Relaxed structures from a DFT study of an O vacancy near the interface of amorphous Al2O3 on β-Ga2O3(-201)

They can include metastable forms and reference structures, such as a clean host or a free molecule. Learned potentials proposed many of the starting structures, and made any amorphous part.

A periodic cell (Al48Ga60O161), relaxed in r2SCAN:
269
Lattice="10.5862 0 0 0.3246 10.5813 0 0 0 25.3893" pbc="T T T"
Al 0.476 9.941 0.028
Ga 5.975 8.673 0.117
Ga 3.679 6.652 0.216
Ga 9.884 2.265 0.337
Ga 7.841 0.142 0.426
Ga 1.7 4.224 0.46
O 3.386 4.851 0.831
O 5.454 6.935 0.777
O 7.614 9.069 1.027
O 0.981 2.67 1.103
O 0.404 5.51 1.074
O 4.763 9.949 1.101
O 9.604 0.471 1.172
O 3.882 1.905 1.246
O 6.214 4.012 1.152
O 8.394 6.133 1.164
O 6.655 1.428 1.264
O 2.618 7.688 1.289
O 10.496 8.49 1.314
O 1.857 10.428 1.317
O 8.827 3.382 1.422
Ga 6.465 5.88 2.02
Ga 4.347 3.757 2.094
Ga 2.081 1.597 2.237
Ga 1.046 7.184 2.25
Ga 8.698 8.021 2.185
Ga 3.219 9.271 2.172
Ga 5.073 0.789 2.422
Ga 7.279 2.895 2.478
Ga 9.39 4.942 2.483
Ga 10.848 10.109 2.63
O 4.948 5.307 3.129
O 2.77 3.207 3.17
O 7.126 7.359 3.155
O 3.322 0.381 3.303
O 5.511 2.525 3.335
O 9.901 6.714 3.262
O 7.669 4.638 3.358
O 2.081 6.027 3.43
O 4.296 8.184 3.419
O 1.496 8.831 3.412
O 0.633 1.071 3.494
O 9.262 9.446 3.453
O 6.462 10.251 3.509
O 8.331 1.761 3.6
O 10.529 3.928 3.58
Ga 3.792 6.493 3.961
Ga 5.994 8.531 4.02
Ga 1.668 4.355 4.079
Ga 7.799 0.099 4.161
Ga 10.015 2.262 4.153
Ga 9.757 6.888 5.136
Ga 3.196 0.528 5.16
Ga 5.381 2.654 5.196
Ga 7.562 4.775 5.208
Ga 1.384 8.961 5.253
O 4.9 0.963 5.717
O 9.267 5.213 5.729
O 0.854 7.283 5.742
O 7.079 3.087 5.751
O 3.072 9.437 5.753
O 4.226 3.849 5.941
O 1.498 4.494 5.941
O 6.412 5.97 5.946
O 3.671 6.61 5.867
O 8.611 8.063 5.95
O 5.867 8.714 5.902
O 7.69 0.264 6
O 2.065 1.724 5.967
O 9.874 2.395 6.001
O 10.795 10.174 5.984
Ga 4.856 5.388 6.948
Ga 4.104 8.357 6.944
Ga 0.506 1.142 6.991
Ga 8.109 2.035 7.016
Ga 2.683 3.259 6.981
Ga 10.292 4.15 6.99
Ga 1.904 6.239 6.96
Ga 7.057 7.496 6.964
Ga 9.236 9.596 6.993
Ga 6.259 10.489 6.977
O 9.319 0.785 8.008
O 6.55 1.452 8.008
O 0.921 2.909 7.998
O 8.734 3.58 8.017
O 3.111 5.031 7.99
O 0.353 5.667 8.007
O 5.282 7.132 7.979
O 2.532 7.786 7.959
O 7.462 9.237 7.994
O 4.719 9.898 7.982
O 1.547 0.07 8.218
O 3.728 2.197 8.209
O 5.897 4.327 8.212
O 8.089 6.431 8.217
O 10.276 8.53 8.22
Ga 3.244 0.512 8.766
Ga 5.408 2.654 8.794
Ga 7.58 4.769 8.809
Ga 9.782 6.856 8.797
Ga 1.387 8.967 8.777
Ga 5.17 7.268 9.846
Ga 9.194 0.926 9.865
Ga 0.787 3.059 9.857
Ga 2.981 5.166 9.861
Ga 7.346 9.379 9.858
O 0.306 1.371 10.408
O 2.49 3.482 10.404
O 4.673 5.601 10.436
O 6.861 7.698 10.425
O 9.038 9.822 10.416
O 5.857 0.008 10.606
O 3.118 0.652 10.624
O 8.034 2.131 10.63
O 10.212 4.257 10.626
O 4.003 8.456 10.614
O 1.256 9.105 10.634
O 5.292 2.788 10.655
O 7.468 4.909 10.675
O 1.825 6.357 10.655
O 9.667 7.007 10.661
Ga 1.352 0.294 11.628
Ga 6.477 1.545 11.646
Ga 4.639 10 11.625
Ga 3.529 2.427 11.662
Ga 8.664 3.675 11.659
Ga 5.696 4.545 11.714
Ga 0.26 5.781 11.683
Ga 7.887 6.648 11.713
Ga 2.454 7.886 11.663
Ga 10.083 8.75 11.665
O 1.983 1.825 12.641
O 10.705 10.301 12.629
O 4.724 1.187 12.71
O 6.923 3.314 12.74
O 4.126 3.971 12.669
O 6.321 6.082 12.717
O 8.525 8.191 12.669
O 2.873 9.626 12.669
O 7.516 0.463 12.83
O 9.713 2.599 12.828
O 9.117 5.436 12.765
O 0.686 7.551 12.782
O 5.679 8.93 12.832
O 1.301 4.698 12.852
O 3.458 6.859 12.948
Ga 9.215 0.919 13.342
Ga 0.82 3.021 13.392
Ga 7.363 9.371 13.417
Ga 2.97 5.162 13.473
Ga 5.153 7.292 13.467
Al 2.788 9.754 14.44
Al 4.653 1.232 14.515
Al 6.876 3.392 14.543
Al 9.131 5.518 14.588
Al 0.564 7.656 14.598
O 4.447 10.17 14.941
O 6.285 1.766 14.985
O 1.294 0.274 15.148
O 8.539 3.9 15.053
O 10.767 5.991 15.111
O 9.083 0.997 15.177
O 0.731 2.947 15.222
O 2.161 8.257 15.164
O 5.649 4.52 15.251
O 2.881 5.068 15.279
O 7.997 6.69 15.318
O 5.324 7.392 15.315
O 7.261 9.509 15.26
O 3.52 2.324 15.373
O 9.983 8.77 15.391
Al 6.412 6.08 15.92
Al 1.846 1.747 16.023
Al 7.301 0.704 16.11
Al 9.63 2.766 16.201
Al 4.042 3.903 16.165
Al 5.554 9.078 16.168
Al 10.508 10.376 16.155
Al 1.352 5.163 16.445
Al 8.453 8.3 16.41
O 7.952 2.309 17.01
Al 2.332 8.329 16.974
O 5.639 0.153 17.068
O 0.099 1.399 17.121
O 10.454 4.2 17.189
O 8.731 10.226 17.226
O 1.492 6.796 17.343
O 6.743 8.104 17.338
O 3.939 9.083 17.264
O 2.634 4.16 17.419
O 6.89 5.259 17.399
O 1.029 9.481 17.447
O 2.592 1.063 17.566
O 9.292 7.203 17.701
O 5.042 3.459 17.786
Al 4.087 0.182 17.915
Al 6.955 3.417 18.079
Al 1.058 0.445 18.293
Al 8.18 5.958 18.357
Al 0.315 7.415 18.686
Al 7.881 0.488 18.806
Al 3.664 4.016 18.855
Al 10.184 4.115 18.923
O 8.428 4.273 18.987
Al 6.623 8.29 19.11
O 6.77 1.881 19.161
O 4.173 5.557 19.645
O 10.676 5.758 19.564
O 2.108 7.912 19.614
O 4.384 0.529 19.69
O 7.458 6.818 19.721
O 4.913 8.39 19.698
O 7.564 9.633 19.713
O 9.202 0.652 19.894
O 0.395 2.873 19.867
O 10.308 8.581 19.923
O 1.205 0.167 19.957
Al 3.617 7.182 20.086
Al 5.45 1.952 20.292
Al 1.963 3.161 20.709
Al 1.245 9.101 20.85
Al 4.409 9.744 20.803
Al 10.572 1.295 20.906
O 5.684 3.649 20.912
Al 9.085 9.591 20.878
Al 4.984 5.288 21.314
Al 0.297 5.848 21.316
Al 7.966 6.486 21.391
O 1.593 4.686 21.718
O 9.214 5.236 21.842
O 4.085 6.871 21.78
O 2.925 9.439 21.775
O 1.622 1.892 21.901
O 8.65 8.012 21.923
O 10.638 10.241 21.93
O 5.489 1.436 21.997
O 0.899 7.353 22.005
O 6.386 6.195 22.063
O 5.555 9.306 22.072
O 9.504 2.199 22.244
O 8.175 10.517 22.325
Al 6.198 0.013 22.776
Al 5.564 3.111 22.773
O 4.266 4.402 22.755
Al 5.476 7.625 22.812
Al 8.885 3.725 22.892
Al 9.289 0.635 23.213
Al 2.617 4.748 23.172
O 7.169 3.673 23.456
Al 1.748 1.73 23.63
Al 3.108 9.408 23.562
Al 0.989 7.371 23.738
Al 8.64 8.28 23.674
O 6.923 7.958 23.974
O 3.059 0.534 24.087
O 2.058 3.4 24.169
O 2.206 6.135 24.222
O 9.876 7.029 24.243
O 4.277 8.155 24.182
O 0.255 1.032 24.347
O 1.538 8.949 24.274
O 5.249 2.408 24.416
O 9.729 4.132 24.416
O 9.431 9.718 24.406
O 6.204 10.485 24.517
O 8.258 1.666 24.68
Al 6.811 2.865 25.138
Al 4.479 0.956 25.155
Al 9.588 5.648 25.302

A periodic cell (Al48Ga60O161, charge +1, net moment 1 μB), relaxed in r2SCAN:
269
Lattice="10.5862 0 0 0.3246 10.5813 0 0 0 25.3893" pbc="T T T"
Al 0.47 9.933 0.039
Ga 5.965 8.656 0.096
Ga 3.672 6.646 0.248
Ga 7.831 0.128 0.43
Ga 9.879 2.242 0.355
Ga 1.697 4.218 0.48
O 3.387 4.841 0.83
O 5.45 6.924 0.763
O 7.609 9.042 0.994
O 0.977 2.658 1.091
O 0.407 5.507 1.063
O 4.763 9.95 1.096
O 9.596 0.46 1.17
O 6.191 4.019 1.205
O 8.394 6.125 1.161
O 6.669 1.424 1.295
O 3.865 1.891 1.288
O 2.606 7.694 1.29
O 10.491 8.486 1.308
O 1.852 10.426 1.323
O 8.751 3.37 1.364
Ga 6.441 5.876 2.038
Ga 4.334 3.755 2.125
Ga 8.688 8.012 2.183
Ga 3.208 9.268 2.192
Ga 2.073 1.592 2.255
Ga 1.036 7.185 2.262
Ga 5.062 0.786 2.471
Ga 7.265 2.888 2.545
Ga 9.365 4.941 2.478
Ga 10.842 10.102 2.639
O 4.93 5.31 3.144
O 7.115 7.352 3.146
O 2.748 3.211 3.173
O 3.316 0.363 3.322
O 9.893 6.707 3.26
O 5.5 2.515 3.366
O 7.67 4.628 3.375
O 2.071 6.022 3.426
O 4.293 8.173 3.414
O 1.489 8.825 3.416
O 9.251 9.438 3.441
O 0.626 1.067 3.493
O 10.514 3.911 3.544
O 6.467 10.233 3.507
O 8.341 1.746 3.607
Ga 3.776 6.492 3.982
Ga 5.988 8.518 4.032
Ga 1.643 4.358 4.084
Ga 7.799 0.085 4.175
Ga 10.017 2.255 4.173
Ga 9.755 6.879 5.14
Ga 3.194 0.512 5.184
Ga 5.378 2.642 5.234
Ga 7.565 4.766 5.232
Ga 1.381 8.95 5.265
O 4.902 0.944 5.722
O 9.276 5.199 5.726
O 0.855 7.269 5.74
O 7.085 3.072 5.753
O 3.071 9.418 5.757
O 4.22 3.843 5.949
O 1.489 4.484 5.942
O 6.407 5.962 5.947
O 3.665 6.601 5.878
O 8.606 8.056 5.944
O 5.864 8.702 5.907
O 7.689 0.254 6.007
O 2.06 1.715 5.969
O 9.876 2.39 6.01
O 10.79 10.168 5.979
Ga 0.505 1.132 7
Ga 8.11 2.024 7.03
Ga 2.678 3.252 6.989
Ga 10.292 4.142 7.003
Ga 4.853 5.381 6.958
Ga 1.899 6.231 6.971
Ga 7.057 7.486 6.969
Ga 4.101 8.346 6.958
Ga 9.236 9.584 6.997
Ga 6.26 10.476 6.99
O 9.322 0.774 8.011
O 6.548 1.443 8.011
O 0.923 2.899 8.003
O 8.733 3.572 8.02
O 3.108 5.019 7.995
O 0.352 5.658 8.013
O 5.282 7.119 7.984
O 2.529 7.775 7.965
O 7.465 9.224 7.997
O 4.718 9.886 7.987
O 1.548 0.058 8.218
O 3.729 2.185 8.208
O 5.898 4.316 8.212
O 8.091 6.42 8.214
O 10.277 8.518 8.219
Ga 3.243 0.503 8.769
Ga 5.406 2.645 8.8
Ga 7.579 4.761 8.814
Ga 9.782 6.847 8.803
Ga 1.387 8.957 8.783
Ga 9.203 0.909 9.868
Ga 0.795 3.043 9.864
Ga 2.986 5.151 9.867
Ga 5.179 7.25 9.852
Ga 7.355 9.362 9.862
O 0.314 1.355 10.412
O 2.498 3.466 10.41
O 4.679 5.584 10.441
O 6.87 7.683 10.429
O 9.046 9.806 10.42
O 3.124 0.637 10.627
O 8.042 2.116 10.626
O 10.221 4.243 10.63
O 4.01 8.435 10.62
O 1.263 9.089 10.638
O 6.189 10.575 10.603
O 5.297 2.776 10.659
O 7.476 4.898 10.678
O 1.83 6.34 10.66
O 9.673 6.992 10.665
Ga 1.362 0.277 11.63
Ga 6.485 1.531 11.637
Ga 4.646 9.985 11.618
Ga 3.536 2.413 11.668
Ga 8.672 3.661 11.653
Ga 5.701 4.532 11.718
Ga 0.268 5.765 11.687
Ga 7.898 6.632 11.717
Ga 2.46 7.867 11.665
Ga 10.093 8.734 11.668
O 1.992 1.804 12.647
O 10.716 10.284 12.633
O 4.737 1.172 12.709
O 6.938 3.3 12.731
O 4.132 3.955 12.679
O 6.33 6.07 12.718
O 8.534 8.177 12.672
O 2.886 9.607 12.67
O 7.521 0.454 12.831
O 9.716 2.588 12.832
O 9.129 5.421 12.775
O 0.696 7.535 12.783
O 5.683 8.921 12.832
O 1.306 4.684 12.862
O 3.459 6.84 12.962
Ga 9.223 0.905 13.329
Ga 0.827 3.004 13.386
Ga 7.37 9.359 13.404
Ga 2.972 5.143 13.485
Ga 5.158 7.28 13.454
Al 2.809 9.728 14.436
Al 4.673 1.218 14.508
Al 6.898 3.383 14.524
Al 9.159 5.504 14.597
Al 0.579 7.636 14.595
O 6.303 1.762 14.993
O 4.464 10.159 14.951
O 8.555 3.887 15.077
O 0.205 5.978 15.132
O 1.309 0.234 15.158
O 9.097 0.978 15.167
O 0.742 2.905 15.216
O 5.665 4.521 15.196
O 2.18 8.234 15.165
O 2.882 5.025 15.299
O 8.017 6.683 15.315
O 5.337 7.389 15.306
O 7.272 9.506 15.252
O 3.527 2.297 15.364
O 10 8.755 15.382
Al 6.42 6.064 15.872
Al 1.862 1.712 16.007
Al 7.334 0.684 16.082
Al 4.074 3.872 16.133
Al 10.523 10.356 16.141
Al 9.669 2.742 16.196
Al 5.571 9.069 16.16
Al 8.465 8.301 16.393
Al 1.406 5.165 16.491
O 8.006 2.268 17.034
Al 2.347 8.32 16.965
O 5.661 0.147 17.089
O 0.112 1.374 17.119
O 10.521 4.181 17.198
O 8.751 10.206 17.211
O 6.753 8.115 17.337
O 3.95 9.076 17.269
O 6.877 5.275 17.377
O 1.518 6.796 17.37
O 2.755 4.184 17.505
O 1.029 9.452 17.459
O 2.6 1.053 17.57
O 5.136 3.419 17.637
O 9.302 7.218 17.695
Al 4.096 0.175 17.899
Al 6.998 3.419 18.028
Al 1.064 0.425 18.287
Al 8.148 6.009 18.327
Al 0.315 7.467 18.676
Al 7.903 0.519 18.759
Al 3.977 4.136 18.809
Al 10.18 4.173 18.912
O 8.427 4.322 18.96
Al 6.611 8.34 19.094
O 6.825 1.925 19.182
O 4.136 5.739 19.548
O 10.684 5.796 19.573
O 2.07 7.995 19.618
O 4.363 0.591 19.701
O 7.436 6.859 19.702
O 4.902 8.471 19.714
O 7.545 9.686 19.698
O 9.197 0.667 19.881
O 0.348 2.922 19.889
O 10.278 8.608 19.93
O 1.194 0.211 19.964
Al 3.577 7.298 20.077
Al 5.476 1.923 20.251
O 5.081 3.654 20.307
Al 1.821 3.232 20.79
Al 4.379 9.803 20.813
Al 10.535 1.302 20.899
Al 1.209 9.14 20.863
Al 9.052 9.619 20.864
Al 4.894 5.327 21.211
Al 0.266 5.91 21.322
Al 7.94 6.503 21.364
O 1.595 4.751 21.737
O 9.19 5.256 21.836
O 4.044 6.89 21.768
O 2.908 9.472 21.781
O 1.618 1.924 21.923
O 8.618 8.024 21.911
O 10.624 10.269 21.929
O 5.586 1.618 22.005
O 6.336 6.152 21.977
O 0.889 7.397 22.015
O 5.534 9.392 22.08
O 9.489 2.219 22.242
O 8.166 10.547 22.31
O 4.294 4.357 22.663
Al 6.203 0.085 22.78
Al 5.46 7.65 22.784
Al 8.874 3.742 22.903
Al 5.523 3.111 23.019
Al 9.281 0.647 23.22
Al 2.648 4.773 23.182
O 7.147 3.697 23.482
Al 3.111 9.43 23.57
Al 1.749 1.744 23.659
Al 1 7.389 23.749
Al 8.634 8.276 23.667
O 6.907 7.934 23.934
O 3.076 0.558 24.092
O 2.095 3.42 24.168
O 2.245 6.164 24.21
O 9.882 7.035 24.234
O 4.289 8.183 24.167
O 0.252 1.041 24.348
O 1.544 8.967 24.279
O 9.731 4.149 24.404
O 9.424 9.718 24.392
O 6.214 10.501 24.514
O 5.263 2.404 24.567
O 8.254 1.656 24.674
Al 4.474 0.911 25.23
Al 6.875 2.854 25.269
Al 9.592 5.657 25.299

A periodic cell (Al48Ga60O161, charge +2), relaxed in r2SCAN:
269
Lattice="10.5862 0 0 0.3246 10.5813 0 0 0 25.3893" pbc="T T T"
Al 9.653 5.757 0
Al 0.489 9.972 0.044
Ga 6.009 8.675 0.155
Ga 3.713 6.639 0.283
Ga 7.821 0.178 0.377
Ga 9.867 2.269 0.411
Ga 1.706 4.237 0.505
O 3.401 4.839 0.842
O 5.481 6.94 0.803
O 7.663 9.089 1.016
O 0.985 2.674 1.098
O 0.464 5.556 1.12
O 4.809 9.979 1.091
O 9.594 0.487 1.169
O 6.668 1.479 1.249
O 6.199 4.046 1.21
O 8.423 6.191 1.204
O 3.897 1.915 1.27
O 2.635 7.715 1.291
O 10.515 8.519 1.313
O 1.87 10.458 1.32
O 8.812 3.417 1.443
Ga 4.352 3.768 2.132
Ga 6.46 5.897 2.079
Ga 8.704 8.045 2.215
Ga 3.227 9.294 2.181
Ga 2.089 1.608 2.254
Ga 1.064 7.212 2.275
Ga 5.07 0.814 2.46
Ga 7.278 2.918 2.519
Ga 9.378 4.973 2.527
Ga 10.847 10.124 2.636
O 2.761 3.222 3.174
O 4.937 5.326 3.16
O 7.126 7.387 3.172
O 3.324 0.384 3.31
O 9.908 6.739 3.281
O 5.513 2.533 3.356
O 7.661 4.667 3.38
O 2.087 6.046 3.441
O 4.299 8.203 3.415
O 1.502 8.85 3.412
O 0.632 1.087 3.49
O 9.272 9.463 3.466
O 6.473 10.265 3.5
O 8.336 1.775 3.604
O 10.531 3.94 3.577
Ga 3.789 6.519 3.981
Ga 5.99 8.555 4.031
Ga 1.665 4.377 4.085
Ga 7.804 0.114 4.164
Ga 10.019 2.276 4.161
Ga 9.744 6.899 5.148
Ga 3.181 0.528 5.169
Ga 5.368 2.658 5.217
Ga 7.549 4.784 5.233
Ga 1.368 8.969 5.253
O 4.884 0.965 5.718
O 9.257 5.221 5.734
O 0.839 7.295 5.748
O 7.066 3.093 5.756
O 3.054 9.441 5.758
O 4.205 3.855 5.933
O 1.481 4.503 5.941
O 6.387 5.978 5.94
O 3.653 6.622 5.875
O 8.585 8.071 5.943
O 5.846 8.724 5.904
O 7.669 0.272 5.998
O 2.046 1.73 5.955
O 9.858 2.404 6.001
O 10.774 10.182 5.972
Ga 4.835 5.391 6.937
Ga 4.082 8.358 6.945
Ga 0.486 1.148 6.977
Ga 8.089 2.036 7.015
Ga 2.663 3.262 6.967
Ga 10.274 4.152 6.988
Ga 1.884 6.243 6.954
Ga 7.032 7.502 6.953
Ga 9.212 9.604 6.976
Ga 6.238 10.491 6.975
O 9.295 0.783 7.996
O 6.527 1.453 8.008
O 0.903 2.908 7.987
O 8.712 3.58 8.014
O 3.091 5.027 7.976
O 0.335 5.668 8.007
O 5.259 7.125 7.971
O 2.512 7.783 7.96
O 7.437 9.233 7.984
O 4.7 9.896 7.979
O 1.518 0.081 8.207
O 3.7 2.205 8.206
O 5.864 4.331 8.212
O 8.053 6.432 8.208
O 10.241 8.538 8.208
Ga 3.22 0.514 8.739
Ga 1.358 8.973 8.736
Ga 5.382 2.654 8.784
Ga 7.551 4.767 8.792
Ga 9.749 6.859 8.757
Ga 9.154 0.91 9.841
Ga 0.751 3.041 9.835
Ga 2.95 5.14 9.826
Ga 5.14 7.236 9.825
Ga 7.307 9.358 9.835
O 0.259 1.363 10.407
O 2.446 3.473 10.415
O 6.819 7.685 10.427
O 8.991 9.812 10.413
O 4.624 5.585 10.454
O 3.092 0.636 10.602
O 7.981 2.106 10.605
O 10.145 4.235 10.575
O 1.795 6.323 10.636
O 9.614 6.995 10.63
O 3.974 8.431 10.578
O 1.22 9.095 10.596
O 6.142 10.571 10.578
O 5.246 2.783 10.656
O 7.41 4.896 10.663
Ga 1.322 0.264 11.588
Ga 6.432 1.515 11.612
Ga 3.497 2.393 11.642
Ga 8.608 3.65 11.609
Ga 0.187 5.763 11.594
Ga 2.416 7.878 11.589
Ga 10.039 8.729 11.623
Ga 4.606 9.972 11.576
Ga 5.651 4.522 11.709
Ga 7.832 6.626 11.692
O 1.952 1.785 12.605
O 2.86 9.591 12.621
O 10.676 10.265 12.601
O 4.708 1.167 12.698
O 6.885 3.287 12.73
O 4.068 3.954 12.704
O 9.035 5.4 12.747
O 6.274 6.057 12.731
O 0.658 7.526 12.714
O 8.495 8.151 12.669
O 7.457 0.44 12.816
O 9.633 2.581 12.803
O 1.168 4.669 12.777
O 5.64 8.915 12.808
O 3.403 6.865 12.922
Ga 9.168 0.881 13.271
Ga 0.764 2.969 13.301
Ga 2.827 5.181 13.287
Ga 5.104 7.286 13.427
Ga 7.327 9.342 13.386
Al 2.814 9.661 14.382
Al 4.665 1.172 14.492
Al 6.892 3.323 14.512
Al 9.046 5.468 14.546
Al 0.535 7.656 14.494
O 4.445 10.124 14.93
O 6.29 1.734 15.027
O 10.66 6.013 15.042
O 1.288 0.141 15.07
O 9.062 0.94 15.114
O 0.7 2.828 15.115
O 8.525 3.837 15.127
O 2.626 4.986 15.121
O 2.158 8.172 15.118
O 5.652 4.477 15.183
O 7.241 9.467 15.24
O 3.484 2.276 15.277
O 5.27 7.392 15.297
O 9.955 8.715 15.302
O 7.935 6.582 15.396
Al 3.952 3.956 15.706
Al 6.3 6.064 15.86
Al 1.815 1.616 15.952
Al 10.54 10.29 16.03
Al 7.292 0.609 16.118
Al 9.693 2.594 16.09
Al 5.541 9.072 16.189
Al 1.216 5.298 16.256
Al 8.453 8.295 16.383
O 0.168 1.295 16.949
Al 2.377 8.275 16.927
O 5.64 0.151 17.068
O 8.131 2.088 17.107
O 8.814 10.095 17.142
O 0.194 4.13 17.182
O 3.715 4.428 17.322
O 1.507 6.746 17.294
O 3.955 9.055 17.267
O 6.805 8.18 17.374
O 0.998 9.331 17.426
O 2.553 1.002 17.518
O 6.468 5.509 17.541
O 9.288 7.17 17.676
Al 4.082 0.203 17.95
Al 0.961 0.317 18.273
Al 5.037 4.675 18.343
Al 8.043 6.027 18.282
Al 7.488 2.979 18.462
O 5.744 3.112 18.644
Al 0.333 7.418 18.604
O 8.577 4.364 18.744
Al 8.349 0.34 18.762
Al 10.386 4.21 18.886
Al 6.767 8.409 19.137
O 9.979 0.62 19.3
O 7.439 1.635 19.612
O 10.751 5.823 19.582
O 2.306 7.771 19.609
O 4.567 0.651 19.668
O 4.582 5.65 19.713
O 7.506 6.861 19.745
O 5.066 8.535 19.718
O 7.962 9.574 19.72
O 2.002 10.513 19.861
O 0.341 2.961 20.003
O 10.484 8.505 19.992
Al 3.874 7.229 20.097
Al 5.77 2.058 20.23
Al 0.507 0.999 20.685
Al 1.532 8.904 20.814
Al 4.526 9.905 20.829
Al 9.243 9.44 21.039
O 5.926 3.704 21.109
Al 0.26 6.097 21.321
Al 5.114 5.304 21.428
Al 7.972 6.551 21.416
Al 0.525 3.263 21.713
O 9.209 5.33 21.843
O 4.178 6.905 21.816
O 3.068 9.454 21.83
O 10.683 10.374 21.81
O 5.549 1.466 21.976
O 1.535 1.856 21.995
O 1.303 4.806 21.991
O 8.751 8.01 22.022
O 1.031 7.493 22.057
O 5.7 9.356 22.064
O 6.463 6.256 22.169
O 7.974 0.062 22.25
O 9.598 2.571 22.385
O 4.226 4.384 22.721
Al 6.315 0.086 22.766
Al 5.562 3.108 22.822
Al 5.539 7.702 22.853
Al 8.745 3.972 23.071
Al 9.362 0.774 23.202
Al 2.623 4.784 23.211
O 7.093 3.803 23.615
Al 3.19 9.432 23.616
Al 1.824 1.698 23.745
Al 1.092 7.425 23.806
Al 8.7 8.285 23.796
O 6.987 7.987 24.02
O 3.141 0.551 24.122
O 2.036 3.414 24.168
O 4.37 8.222 24.215
O 2.303 6.19 24.255
O 9.978 7.087 24.281
O 1.602 9.017 24.299
O 0.281 1.056 24.354
O 5.249 2.419 24.45
O 9.481 9.777 24.359
O 9.726 4.288 24.479
O 6.335 10.534 24.52
O 8.303 1.73 24.653
Al 4.56 0.951 25.208
Al 6.786 2.914 25.222
